Relaxed point defects in SiTe2 (I-43m)

Each is one defect in a periodic cell, named by the atoms that it adds and removes. Nearby atoms may have rearranged, and its site needn't be the most stable one. Unless it was free, the lattice is the bulk crystal's, which may come from another functional.

One Te vacancy (Si18Te35, charge +2), relaxed in r2SCAN:
53
Lattice="0 -11.5897 0 0 0 11.5897 -17.3846 -5.7949 5.7949" pbc="T T T"
Te -4.296 -7.267 1.462
Te -4.302 -1.523 1.52
Te -1.586 -4.254 1.576
Si -0.001 -5.759 2.817
Si -5.803 -11.592 2.855
Te -1.474 -7.59 3.922
Te -7.332 -13.074 4.203
Te -4.289 -10.105 4.241
Te -9.971 -10.045 4.309
Te -10.046 -4.192 4.265
Te -1.535 -1.518 4.267
Si -2.985 -11.628 5.736
Si -11.564 -14.48 5.809
Si -14.45 -11.586 5.776
Si -8.642 -11.596 5.787
Si -11.513 -8.722 5.793
Si -0.064 -2.94 5.75
Si -0.543 -8.255 6.071
Te -15.802 -13.053 7.34
Te -10.001 -13.137 7.26
Te -13.083 -10.064 7.266
Te -1.555 -10.118 7.264
Te -4.245 -1.478 7.35
Te -13.045 -15.814 7.382
Te -7.327 -10.099 7.351
Te -10.051 -7.393 7.37
Te -1.521 -4.164 7.401
Si -11.519 -5.798 8.643
Si -5.781 -11.564 8.698
Si -0.025 -5.675 8.767
Te -13.336 -7.31 9.75
Te -7.266 -13.133 10.003
Te -4.269 -10.022 10.025
Te -1.564 -7.21 10.043
Te -15.934 -10.142 10.104
Te -7.341 -7.366 10.079
Te -10.103 -4.356 10.119
Te -4.262 -4.223 10.113
Si -5.77 -8.68 11.558
Si -8.631 -5.8 11.588
Si -2.921 -5.742 11.596
Si -5.8 -2.86 11.58
Si -14.028 -6.318 11.865
Te -15.947 -7.269 13.032
Te -7.248 -9.998 13.126
Te -9.984 -7.271 13.139
Te -7.376 -4.171 13.06
Te -16.04 -13.115 13.153
Te -13.18 -4.432 13.227
Si -11.456 -5.812 14.557
Te -15.76 -10.051 15.831
Te -12.985 -7.353 15.849
Te -13.143 -13.176 15.886

One Te vacancy (Si18Te35, charge -2), loosely relaxed in r2SCAN:
53
Lattice="0 -11.5897 0 0 0 11.5897 -17.3846 -5.7949 5.7949" pbc="T T T"
Te -4.119 -7.437 1.448
Te -1.578 -4.269 1.523
Te -4.32 -1.594 1.634
Si -5.809 -11.599 2.928
Si -0.08 -5.742 2.953
Te -7.431 -13.079 4.201
Te -10.122 -10.138 4.303
Te -4.272 -10.129 4.264
Te -10.169 -4.255 4.336
Te -1.515 -7.176 4.374
Te -1.481 -1.434 4.351
Si -8.756 -11.63 5.805
Si -2.85 -11.507 5.85
Si -11.629 -8.72 5.763
Si -11.695 -14.552 5.872
Si -14.543 -11.637 5.854
Te -1.69 -9.774 7.217
Te -10.078 -7.371 7.218
Te -10.14 -13.131 7.29
Te -13.221 -9.982 7.274
Te -4.244 -1.455 7.307
Te -7.451 -10.158 7.413
Te -1.382 -4.123 7.394
Te -13.084 -15.881 7.529
Te -15.879 -13.059 7.476
Si -5.791 -11.607 8.672
Si -11.528 -5.927 8.707
Te -15.94 -9.891 9.93
Te -1.578 -7.228 9.94
Te -9.868 -4.41 9.906
Te -7.247 -13.155 10.041
Te -4.31 -10.044 9.993
Te -7.342 -7.423 10.141
Te -4.265 -4.254 10.135
Te -12.894 -7.364 10.18
Si -14.576 -5.592 11.245
Si -17.226 -14.681 11.337
Si -5.75 -8.729 11.6
Si -17.298 -8.589 11.62
Si -8.645 -5.811 11.594
Si -2.862 -5.79 11.573
Si -5.779 -2.893 11.618
Te -15.636 -7.3 12.953
Te -13.141 -15.903 13.092
Te -15.941 -13.207 13.115
Te -7.358 -4.22 13.079
Te -7.256 -10.024 13.168
Te -9.927 -7.196 13.256
Si -17.316 -11.592 14.421
Si -11.622 -5.728 14.458
Te -13.053 -7.404 15.728
Te -15.824 -10.14 15.865
Te -13.337 -13.332 15.978

One Te vacancy (Si18Te35, charge +1, atomic moments summing to 0.5 μB), loosely relaxed in r2SCAN:
53
Lattice="0 -11.5897 0 0 0 11.5897 -17.3846 -5.7949 5.7949" pbc="T T T"
Te -4.278 -7.273 1.481
Te -1.544 -4.297 1.584
Te -4.323 -1.581 1.551
Si -5.791 -11.598 2.872
Te -1.323 -7.747 3.827
Te -7.362 -13.039 4.208
Te -4.244 -10.141 4.26
Te -9.963 -9.94 4.332
Te -10.015 -4.231 4.281
Te -1.585 -1.634 4.297
Si -11.529 -14.428 5.728
Si -14.388 -11.572 5.746
Si -2.938 -11.671 5.753
Si -8.66 -11.538 5.783
Si -11.549 -8.655 5.821
Si -0.018 -2.946 5.813
Si -0.51 -8.26 6.065
Te -10.009 -13.091 7.23
Te -1.42 -10.185 7.232
Te -13.005 -15.715 7.325
Te -15.716 -13.049 7.335
Te -13.11 -10.024 7.276
Te -1.52 -4.277 7.346
Te -7.324 -10.074 7.359
Te -10.09 -7.311 7.38
Te -4.216 -1.467 7.407
Si -17.313 -11.578 8.612
Si -5.793 -11.554 8.714
Si -11.62 -5.776 8.652
Si 0 -5.697 8.775
Te -13.73 -6.906 9.564
Te -7.276 -13.146 10.007
Te -4.3 -9.99 10.035
Te -1.545 -7.243 10.045
Te -15.904 -10.125 10.102
Te -7.407 -7.377 10.125
Te -10.143 -4.331 10.091
Te -4.256 -4.235 10.144
Si -5.791 -8.656 11.583
Si -8.747 -5.804 11.593
Si -2.893 -5.768 11.601
Si -5.834 -2.898 11.6
Si -13.628 -6.77 12.075
Te -15.932 -7.253 13.007
Te -10.167 -7.266 13.086
Te -7.445 -4.191 13.056
Te -16.013 -13.139 13.167
Te -7.235 -9.963 13.192
Te -13.279 -4.499 13.169
Si -11.554 -5.722 14.553
Te -13.08 -13.099 15.799
Te -15.728 -10.053 15.817
Te -13.033 -7.302 15.871

One Te vacancy (Si18Te35, charge -1, atomic moments summing to 0.6 μB), loosely relaxed in r2SCAN:
53
Lattice="0 -11.5897 0 0 0 11.5897 -17.3846 -5.7949 5.7949" pbc="T T T"
Te -4.139 -7.424 1.444
Te -4.317 -1.579 1.612
Te -1.561 -4.382 1.669
Si -5.78 -11.587 2.937
Te -7.413 -13.054 4.198
Te -4.219 -10.126 4.28
Te -10.038 -10.005 4.345
Te -1.227 -7.585 4.265
Te -10.165 -4.258 4.253
Te -1.492 -1.515 4.297
Si -11.633 -14.474 5.791
Si -14.517 -11.57 5.786
Si -8.708 -11.579 5.799
Si -2.822 -11.577 5.819
Si -11.625 -8.667 5.792
Te -10.07 -13.123 7.25
Te -13.256 -9.929 7.244
Te -1.496 -9.999 7.259
Te -1.456 -4.284 7.269
Te -4.232 -1.478 7.303
Te -13.099 -15.766 7.399
Te -15.788 -13.072 7.373
Te -7.393 -10.132 7.406
Te -10.194 -7.371 7.414
Si -5.775 -11.615 8.67
Si -11.677 -5.787 8.722
Si -17.344 -11.66 8.764
Te -7.226 -13.199 10.006
Te -4.3 -10.051 9.994
Te -15.887 -10.011 10.034
Te -1.568 -7.282 9.951
Te -9.983 -4.351 9.964
Te -7.335 -7.379 10.123
Te -13.372 -7.026 10.076
Te -4.15 -4.218 10.176
Si -16.996 -14.871 11.522
Si -14.87 -5.375 11.517
Si -17.346 -8.659 11.596
Si -5.751 -8.713 11.582
Si -8.682 -5.788 11.57
Si -2.815 -5.821 11.601
Si -5.761 -2.909 11.611
Te -15.834 -7.254 13.027
Te -10.076 -7.219 13.104
Te -7.361 -4.223 13.064
Te -13.268 -15.822 13.225
Te -15.846 -13.238 13.171
Te -7.228 -10.007 13.179
Si -17.357 -11.639 14.395
Si -11.658 -5.747 14.431
Te -13.07 -7.392 15.743
Te -15.873 -10.13 15.787
Te -13.179 -13.136 15.905

One Si vacancy (Si17Te36, charge -4), loosely relaxed in r2SCAN:
53
Lattice="0 -11.5897 0 0 0 11.5897 -17.3846 -5.7949 5.7949" pbc="T T T"
Te -4.234 -7.352 1.444
Te -4.322 -1.595 1.582
Te -1.659 -4.408 1.717
Si -5.8 -11.597 2.889
Te -7.366 -13.06 4.206
Te -4.233 -10.135 4.222
Te -9.975 -4.446 4.273
Te -1.545 -1.53 4.31
Te -13.116 -13.15 4.397
Te -9.89 -9.88 4.431
Te -1.579 -7.329 4.39
Si -11.552 -14.495 5.572
Si -8.701 -11.594 5.8
Si -2.868 -11.589 5.796
Si -11.548 -8.683 6.014
Te -9.892 -13.311 7.164
Te -13.116 -10.033 7.178
Te -1.596 -4.266 7.168
Te -12.948 -15.716 7.337
Te -1.543 -10.051 7.277
Te -9.97 -7.145 7.316
Te -15.736 -12.918 7.403
Te -7.37 -10.125 7.392
Te -4.23 -1.456 7.372
Si -17.355 -11.795 8.702
Si -5.799 -11.586 8.705
Si -11.634 -5.825 8.653
Te -13.304 -7.332 9.84
Te -1.662 -7.184 9.869
Te -7.268 -13.198 10.003
Te -16.01 -10.024 9.965
Te -4.317 -10.004 10.014
Te -15.752 -15.79 10.113
Te -7.419 -7.393 10.113
Te -10.155 -4.335 10.105
Te -4.235 -4.243 10.15
Si -17.364 -14.48 11.569
Si -17.369 -8.695 11.605
Si -5.8 -8.677 11.583
Si -14.425 -5.798 11.586
Si -8.757 -5.798 11.592
Si -2.837 -5.797 11.59
Si -5.801 -2.918 11.598
Te -15.749 -7.393 13.064
Te -10.153 -7.261 13.078
Te -7.424 -4.195 13.068
Te -16.012 -13.137 13.206
Te -7.268 -9.988 13.175
Te -13.304 -15.848 13.33
Si -17.374 -11.374 14.466
Si -11.637 -5.766 14.521
Te -15.767 -10.242 15.767
Te -12.947 -7.465 15.839

One Si vacancy (Si17Te36, charge -3, atomic moments summing to 0.6 μB), relaxed in r2SCAN:
53
Lattice="0 -11.5897 0 0 0 11.5897 -17.3846 -5.7949 5.7949" pbc="T T T"
Te -4.296 -7.329 1.469
Te -4.347 -1.564 1.527
Te -1.754 -4.363 1.703
Si -0.007 -5.893 2.798
Si -5.799 -11.596 2.889
Te -7.338 -13.07 4.219
Te -4.196 -10.143 4.198
Te -1.48 -7.358 4.276
Te -9.956 -4.46 4.284
Te -1.536 -1.574 4.335
Te -13.055 -13.186 4.357
Te -9.885 -9.896 4.424
Si -11.51 -14.517 5.595
Si -8.672 -11.593 5.798
Si -2.857 -11.588 5.793
Si -11.504 -8.66 5.994
Te -15.843 -12.738 7.032
Te -9.885 -13.292 7.168
Te -13.052 -9.988 7.234
Te -1.536 -10.012 7.25
Te -12.953 -15.733 7.311
Te -9.95 -7.125 7.301
Te -1.488 -4.24 7.301
Te -7.343 -10.109 7.374
Te -4.188 -1.447 7.392
Si -11.625 -5.823 8.635
Si -5.798 -11.584 8.696
Si -0.013 -5.698 8.784
Te -13.293 -7.354 9.794
Te -15.967 -10.046 9.917
Te -1.762 -7.227 9.878
Te -7.275 -13.18 9.991
Te -4.352 -10.026 10.061
Te -7.453 -7.406 10.109
Te -10.196 -4.339 10.125
Te -4.297 -4.261 10.124
Te -15.741 -15.787 10.167
Si -17.327 -14.443 11.589
Si -17.331 -8.738 11.586
Si -5.84 -8.671 11.595
Si -14.322 -5.797 11.586
Si -8.769 -5.796 11.59
Si -2.924 -5.796 11.589
Si -5.84 -2.918 11.587
Te -15.746 -7.392 13.007
Te -10.187 -7.255 13.059
Te -7.458 -4.18 13.068
Te -7.279 -10 13.189
Te -15.966 -13.135 13.261
Te -13.294 -15.828 13.374
Si -11.626 -5.766 14.537
Te -12.948 -7.447 15.866
Te -15.857 -10.438 16.144

One interstitial Te atom (Si18Te37, charge -2), loosely relaxed in r2SCAN:
55
Lattice="0 -11.5897 0 0 0 11.5897 -17.3846 -5.7949 5.7949" pbc="T T T"
Te -1.564 -4.37 1.291
Te -4.386 -1.777 1.577
Te -4.773 -7.181 1.985
Si -5.791 -11.75 2.912
Te -6.991 -6.994 3.653
Te -1.41 -7.326 4.022
Te -4.216 -10.169 4.14
Te -10.073 -4.207 4.234
Te -1.594 -1.581 4.252
Te -7.284 -13.125 4.438
Te -9.823 -9.849 4.458
Te -13.083 -7.259 4.479
Si -2.814 -11.531 5.745
Si 0 -2.868 5.714
Si -11.491 -14.417 5.818
Si -14.385 -11.519 5.754
Si -8.56 -11.513 5.91
Si -11.489 -8.607 5.909
Te -1.583 -9.814 7.166
Te -9.969 -13.089 7.323
Te -15.709 -12.965 7.329
Te -13.077 -9.998 7.307
Te -1.359 -4.228 7.344
Te -7.197 -10 7.41
Te -12.929 -15.623 7.517
Te -10.029 -7.24 7.46
Te -3.957 -12.867 7.565
Si -17.38 -11.469 8.52
Si -5.638 -11.435 8.818
Si -11.481 -5.663 8.811
Te -7.133 -13.163 9.861
Te -15.918 -9.92 9.891
Te -1.323 -7.271 9.862
Te -13.163 -7.152 9.984
Te -15.847 -15.848 10.063
Te -4.275 -4.424 10.149
Te -4.318 -9.815 10.297
Te -9.946 -4.294 10.288
Te -7.63 -7.602 10.392
Si -17.336 -14.362 11.469
Si -5.903 -3.056 11.537
Si -2.973 -6.163 11.593
Si -14.496 -5.728 11.604
Si -5.957 -8.738 11.928
Si -8.758 -5.89 11.866
Te -15.713 -12.961 12.796
Te -15.852 -7.321 13.008
Te -7.418 -10.414 13.127
Te -10.399 -7.315 13.157
Te -13.333 -15.866 13.34
Te -7.266 -4.412 13.286
Si -17.181 -11.604 14.359
Si -11.687 -5.748 14.608
Te -15.593 -10.093 15.658
Te -13.039 -13.097 15.903

One interstitial Te atom (Si18Te37, charge -1, atomic moments summing to 0.5 μB), loosely relaxed in r2SCAN:
55
Lattice="0 -11.5897 0 0 0 11.5897 -17.3846 -5.7949 5.7949" pbc="T T T"
Te -1.526 -4.365 1.345
Te -4.339 -1.728 1.62
Te -4.653 -7.109 1.924
Si -5.798 -11.692 2.907
Te -6.73 -6.721 3.763
Te -1.431 -7.336 4.093
Te -4.228 -10.154 4.173
Te -10.077 -4.277 4.245
Te -13.034 -7.357 4.348
Te -1.612 -1.591 4.319
Te -7.28 -13.105 4.386
Te -9.793 -9.865 4.434
Si -11.513 -14.461 5.784
Si -14.388 -11.545 5.773
Si -2.852 -11.537 5.787
Si -8.58 -11.556 5.897
Si -11.49 -8.652 5.879
Te -1.608 -9.844 7.202
Te -9.988 -13.124 7.291
Te -15.721 -12.988 7.349
Te -13.065 -10.019 7.304
Te -13.027 -15.716 7.379
Te -10.063 -7.264 7.435
Te -1.385 -4.227 7.387
Te -7.269 -10.106 7.512
Te -4.01 -12.913 7.577
Si -17.375 -11.506 8.583
Si -11.584 -5.716 8.723
Si -5.659 -11.505 8.888
Te -1.374 -7.307 9.901
Te -7.153 -13.209 10.011
Te -15.912 -9.962 9.952
Te -13.18 -7.208 9.994
Te -15.837 -15.838 10.089
Te -4.22 -4.396 10.126
Te -10.085 -4.274 10.16
Te -4.312 -9.855 10.314
Te -7.458 -7.426 10.285
Si -17.353 -14.398 11.514
Si -17.38 -8.68 11.555
Si -2.916 -6.093 11.588
Si -14.488 -5.747 11.6
Si -5.763 -3.049 11.577
Si -8.813 -5.823 11.681
Si -5.919 -8.666 11.893
Te -15.768 -13.039 12.92
Te -15.853 -7.31 13.031
Te -7.397 -10.299 13.135
Te -10.265 -7.314 13.109
Te -7.534 -4.128 13.089
Te -13.26 -15.876 13.283
Si -17.226 -11.61 14.413
Si -11.645 -5.786 14.538
Te -15.652 -10.115 15.721
Te -13.032 -13.096 15.891

One interstitial Si atom (Si19Te36, charge +2), loosely relaxed in r2SCAN:
55
Lattice="0 -11.5897 0 0 0 11.5897 -17.3846 -5.7949 5.7949" pbc="T T T"
Te -4.237 -7.385 1.423
Te -4.308 -1.546 1.469
Te -1.588 -4.345 1.554
Si -5.787 -11.608 2.851
Te -7.334 -13.122 4.192
Te -4.237 -10.156 4.197
Te -1.441 -7.389 4.202
Te -10.03 -10.129 4.322
Te -10.058 -4.303 4.256
Te -1.574 -1.625 4.281
Si -2.868 -11.615 5.741
Si -11.599 -14.587 5.755
Si -14.446 -11.594 5.801
Si -8.587 -11.597 5.757
Si -11.56 -8.727 5.777
Te -1.59 -10.032 7.241
Te -15.808 -13.064 7.317
Te -10.046 -13.132 7.303
Te -13.119 -10.013 7.291
Te -10.065 -7.333 7.281
Te -4.245 -1.513 7.28
Te -13.088 -15.821 7.358
Te -7.35 -10.097 7.351
Te -1.409 -4.231 7.354
Si -8.193 -3.394 8.192
Si -5.748 -11.588 8.59
Si -11.597 -5.832 8.593
Si -17.368 -11.6 8.667
Te -7.307 -13.133 10.042
Te -4.312 -10.111 10.027
Te -15.887 -10.031 9.982
Te -7.331 -7.387 10.047
Te -13.057 -7.269 10.039
Te -1.571 -7.304 9.962
Te -10.047 -4.275 10.047
Te -15.808 -15.857 10.106
Te -4.237 -4.293 10.071
Si -17.365 -14.512 11.578
Si -17.347 -8.702 11.553
Si -5.787 -8.731 11.561
Si -14.449 -5.786 11.577
Si -8.586 -5.826 11.575
Si -2.866 -5.841 11.557
Si -5.743 -2.986 11.585
Te -15.784 -7.357 13.022
Te -15.888 -13.194 13.148
Te -7.293 -10.054 13.116
Te -10.02 -7.26 13.053
Te -7.348 -4.228 13.07
Te -13.117 -15.893 13.159
Si -17.347 -11.62 14.473
Si -11.554 -5.807 14.452
Te -12.992 -7.452 15.722
Te -15.782 -10.154 15.817
Te -13.056 -13.136 15.91

One interstitial Si atom (Si19Te36, charge +1, atomic moments summing to 0.5 μB), relaxed in r2SCAN:
55
Lattice="0 -11.5897 0 0 0 11.5897 -17.3846 -5.7949 5.7949" pbc="T T T"
Te -1.602 -4.364 1.553
Si -5.826 -11.641 2.85
Te -7.418 -13.083 4.175
Te -4.238 -10.179 4.16
Te -9.956 -9.837 4.219
Te -1.405 -7.4 4.193
Te -12.983 -13.109 4.327
Te -10.057 -4.278 4.273
Te -1.569 -1.625 4.28
Si -2.888 -11.622 5.73
Si -8.724 -11.514 5.695
Si -11.567 -8.638 5.748
Si -11.564 -14.565 5.807
Si -14.4 -11.592 5.792
Te -1.599 -10.035 7.224
Te -13.096 -15.854 7.322
Te -15.769 -13.058 7.316
Te -7.355 -10.081 7.291
Te -13.034 -10.038 7.265
Te -10.055 -7.313 7.304
Te -4.256 -1.519 7.265
Te -10.009 -13.156 7.352
Te -1.386 -4.228 7.354
Si -8.23 -3.454 8.117
Si -5.809 -11.597 8.54
Si -17.35 -11.599 8.648
Si -11.559 -5.778 8.607
Te -7.327 -13.197 9.978
Te -4.368 -10.144 10.006
Te -15.878 -10.011 9.954
Te -1.57 -7.306 9.956
Te -10.001 -4.233 10.011
Te -15.767 -15.862 10.113
Te -7.417 -7.407 10.089
Te -12.977 -7.258 10.065
Te -4.244 -4.305 10.068
Si -17.331 -8.694 11.546
Si -5.824 -8.733 11.529
Si -2.887 -5.855 11.549
Si -17.345 -14.532 11.579
Si -14.396 -5.793 11.581
Si -5.806 -3.042 11.578
Si -8.721 -5.888 11.663
Te -15.744 -7.374 13.011
Te -4.231 -7.43 12.992
Te -4.367 -1.573 13.03
Te -13.029 -15.911 13.135
Te -7.298 -10.087 13.082
Te -7.346 -4.296 13.095
Te -15.878 -13.216 13.161
Te -9.946 -7.369 13.344
Si -17.332 -11.627 14.479
Si -11.562 -5.838 14.535
Te -15.748 -10.162 15.803
Te -13.115 -7.278 15.894

Te in place of one Si atom (Si17Te37, charge +2), relaxed in r2SCAN:
54
Lattice="0 -11.5897 0 0 0 11.5897 -17.3846 -5.7949 5.7949" pbc="T T T"
Te -4.278 -7.345 1.462
Te -1.707 -4.227 1.58
Te -4.348 -1.511 1.572
Si -5.856 -11.574 2.899
Si -0.133 -5.654 2.895
Te -1.251 -7.831 3.687
Te -7.51 -13.03 4.154
Te -4.33 -10.109 4.297
Te -9.913 -4.416 4.277
Te -1.573 -1.559 4.347
Te -10.279 -10.046 4.422
Si -11.56 -14.698 5.647
Te -14.2 -11.606 5.795
Si -8.796 -11.592 5.791
Si -2.96 -11.587 5.796
Si -11.558 -8.496 5.935
Te -10.297 -13.127 7.157
Te -1.561 -10.03 7.24
Te -13.042 -15.902 7.32
Te -9.934 -7.198 7.342
Te -4.331 -1.476 7.293
Te -7.52 -10.149 7.431
Te -16.065 -13.076 7.483
Te -13.248 -9.479 7.57
Te -1.265 -3.767 7.893
Si -5.861 -11.601 8.684
Si -0.123 -5.922 8.694
Si -11.438 -5.704 8.679
Te -7.301 -13.177 10.015
Te -4.355 -10.063 9.998
Te -1.698 -7.35 10.008
Te -15.622 -15.84 10.114
Te -7.315 -7.35 10.076
Te -12.855 -7.284 10.114
Te -9.926 -4.259 10.068
Te -4.279 -4.242 10.124
Te -16.04 -10.09 10.202
Si -17.368 -14.622 11.495
Si -5.807 -8.713 11.571
Si -14.359 -5.795 11.6
Si -8.605 -5.79 11.591
Si -2.947 -5.793 11.589
Si -5.806 -2.87 11.601
Si -17.38 -8.553 11.686
Te -16.032 -13.071 12.968
Te -15.645 -7.331 13.08
Te -9.916 -7.329 13.113
Te -12.84 -4.304 13.082
Te -7.315 -4.226 13.103
Te -7.297 -10.001 13.155
Si -11.42 -5.891 14.514
Te -13.26 -13.745 15.588
Te -16.037 -10.117 15.714
Te -13.037 -7.279 15.859

Te in place of one Si atom (Si17Te37, charge +1, atomic moments summing to 0.6 μB), relaxed in r2SCAN:
54
Lattice="0 -11.5897 0 0 0 11.5897 -17.3846 -5.7949 5.7949" pbc="T T T"
Te -4.15 -7.412 1.403
Te -1.502 -4.287 1.571
Te -4.378 -1.537 1.696
Si -5.901 -11.544 2.951
Te -1.287 -7.628 3.89
Te -7.677 -12.964 4.112
Te -4.351 -10.098 4.337
Te -9.977 -4.34 4.286
Te -1.56 -1.574 4.349
Te -10.518 -10.048 4.425
Si -11.733 -14.808 5.68
Te -13.905 -11.591 5.791
Si -9.001 -11.59 5.792
Si -2.939 -11.593 5.794
Si -11.727 -8.376 5.905
Te -10.532 -13.124 7.156
Te -1.562 -10.017 7.236
Te -9.983 -7.251 7.311
Te -4.354 -1.49 7.255
Te -13.643 -9.078 7.391
Te -13.069 -4.491 7.427
Te -15.693 -12.984 7.484
Te -7.685 -10.22 7.481
Te -1.295 -3.957 7.699
Si -5.905 -11.636 8.641
Si -17.305 -11.507 8.717
Si -11.443 -5.839 8.782
Te -4.384 -10.046 9.887
Te -7.27 -13.227 10.047
Te -1.496 -7.301 10.02
Te -15.715 -15.919 10.072
Te -7.279 -7.307 10.066
Te -9.932 -4.292 10.057
Te -15.901 -10.036 10.211
Te -12.88 -7.378 10.238
Te -4.149 -4.184 10.184
Si -17.341 -14.606 11.504
Si -5.765 -8.698 11.529
Si -14.352 -5.794 11.592
Si -8.599 -5.792 11.591
Si -2.806 -5.797 11.59
Si -5.758 -2.89 11.647
Si -17.342 -8.574 11.676
Te -12.873 -15.805 12.949
Te -15.904 -13.135 12.964
Te -7.268 -9.963 13.129
Te -15.722 -7.254 13.11
Te -9.922 -7.297 13.127
Te -7.279 -4.273 13.112
Si -11.436 -5.755 14.406
Si -17.307 -11.665 14.46
Te -15.691 -10.191 15.691
Te -13.069 -7.107 15.749
Te -13.654 -14.115 15.786

Si in place of one Te atom (Si19Te35, charge -2), relaxed in r2SCAN:
54
Lattice="0 -11.5897 0 0 0 11.5897 -17.3846 -5.7949 5.7949" pbc="T T T"
Te -1.55 -4.351 1.521
Te -4.293 -1.518 1.496
Si -5.765 -11.553 2.847
Te -4.133 -10.114 4.135
Te -1.244 -7.512 4.132
Te -10.166 -4.022 4.081
Te -7.412 -12.942 4.165
Te -1.684 -1.746 4.277
Te -9.95 -9.781 4.493
Si -14.404 -11.572 5.687
Si -2.792 -11.574 5.707
Si -0.052 -2.998 5.756
Si -8.672 -11.498 5.851
Si -11.673 -8.549 5.891
Si -11.726 -14.638 5.966
Te -1.317 -10.003 7.006
Te -9.936 -13.159 7.192
Te -15.804 -13.03 7.214
Te -1.489 -4.465 7.215
Te -7.252 -10.011 7.332
Te -13.279 -9.907 7.271
Te -4.132 -1.386 7.33
Te -10.471 -6.923 7.425
Te -13.752 -15.667 8.566
Si -17.331 -11.615 8.616
Si -5.745 -11.541 8.644
Si -12.005 -5.82 9.146
Te -7.198 -13.211 9.893
Te -15.904 -9.976 9.919
Te -1.54 -7.318 9.909
Si -15.877 -16.446 9.983
Te -4.29 -9.996 10.008
Te -4.148 -4.199 10.048
Te -7.441 -7.331 10.077
Te -10.225 -4.321 10.223
Te -13.016 -7.595 10.562
Si -16.933 -14.7 11.263
Si -5.793 -8.623 11.509
Si -2.821 -5.804 11.482
Si -5.733 -2.886 11.521
Si -14.623 -5.95 11.634
Si -8.694 -5.738 11.621
Te -4.21 -7.299 12.966
Te -7.291 -4.16 13.033
Te -15.772 -13.245 13.085
Te -7.222 -9.969 13.109
Te -16.038 -7.456 13.124
Te -13.325 -16.018 13.214
Te -9.917 -7.195 13.256
Si -17.287 -11.685 14.364
Si -11.569 -5.714 14.501
Te -15.847 -10.146 15.768
Te -13.065 -7.327 15.764
Te -12.946 -13.021 15.89

Si in place of one Te atom (Si19Te35, charge -1, atomic moments summing to 0.4 μB), loosely relaxed in r2SCAN:
54
Lattice="0 -11.5897 0 0 0 11.5897 -17.3846 -5.7949 5.7949" pbc="T T T"
Te -1.568 -4.335 1.522
Te -4.311 -1.536 1.533
Si -5.783 -11.561 2.87
Te -1.282 -7.538 4.078
Te -7.427 -12.973 4.176
Te -4.167 -10.099 4.159
Te -1.516 -1.58 4.224
Te -13.004 -13.105 4.344
Te -10.166 -4.122 4.29
Te -10.002 -9.857 4.449
Si -14.451 -11.592 5.694
Si -2.778 -11.545 5.7
Si -0.026 -2.967 5.732
Si -8.693 -11.516 5.837
Si -11.682 -8.608 5.871
Si -11.734 -14.58 6.048
Te -1.329 -9.976 7.043
Te -15.866 -13.053 7.187
Te -1.504 -4.416 7.174
Te -9.994 -13.092 7.272
Te -7.277 -10.029 7.32
Te -13.301 -9.94 7.261
Te -4.079 -1.389 7.324
Te -10.406 -7.07 7.43
Te -13.712 -15.757 8.28
Si -17.353 -11.61 8.602
Si -5.734 -11.547 8.613
Si -11.941 -5.862 9.054
Te -7.185 -13.193 9.89
Te -15.901 -10.014 9.93
Te -1.569 -7.303 9.868
Te -4.304 -9.986 9.987
Si -15.631 -16.251 10.113
Te -7.464 -7.34 10.091
Te -4.186 -4.207 10.055
Te -10.233 -4.327 10.178
Te -12.991 -7.587 10.515
Si -16.999 -14.64 11.286
Si -5.8 -8.628 11.515
Si -2.832 -5.794 11.476
Si -5.75 -2.877 11.535
Si -8.717 -5.733 11.619
Si -14.522 -5.972 11.707
Te -15.757 -13.183 13.007
Te -4.21 -7.302 12.962
Te -7.356 -4.127 13.028
Te -7.225 -9.975 13.118
Te -16.003 -7.453 13.131
Te -13.306 -15.992 13.291
Te -9.905 -7.161 13.311
Si -17.326 -11.68 14.315
Si -11.573 -5.725 14.579
Te -15.831 -10.179 15.703
Te -13.093 -7.336 15.802
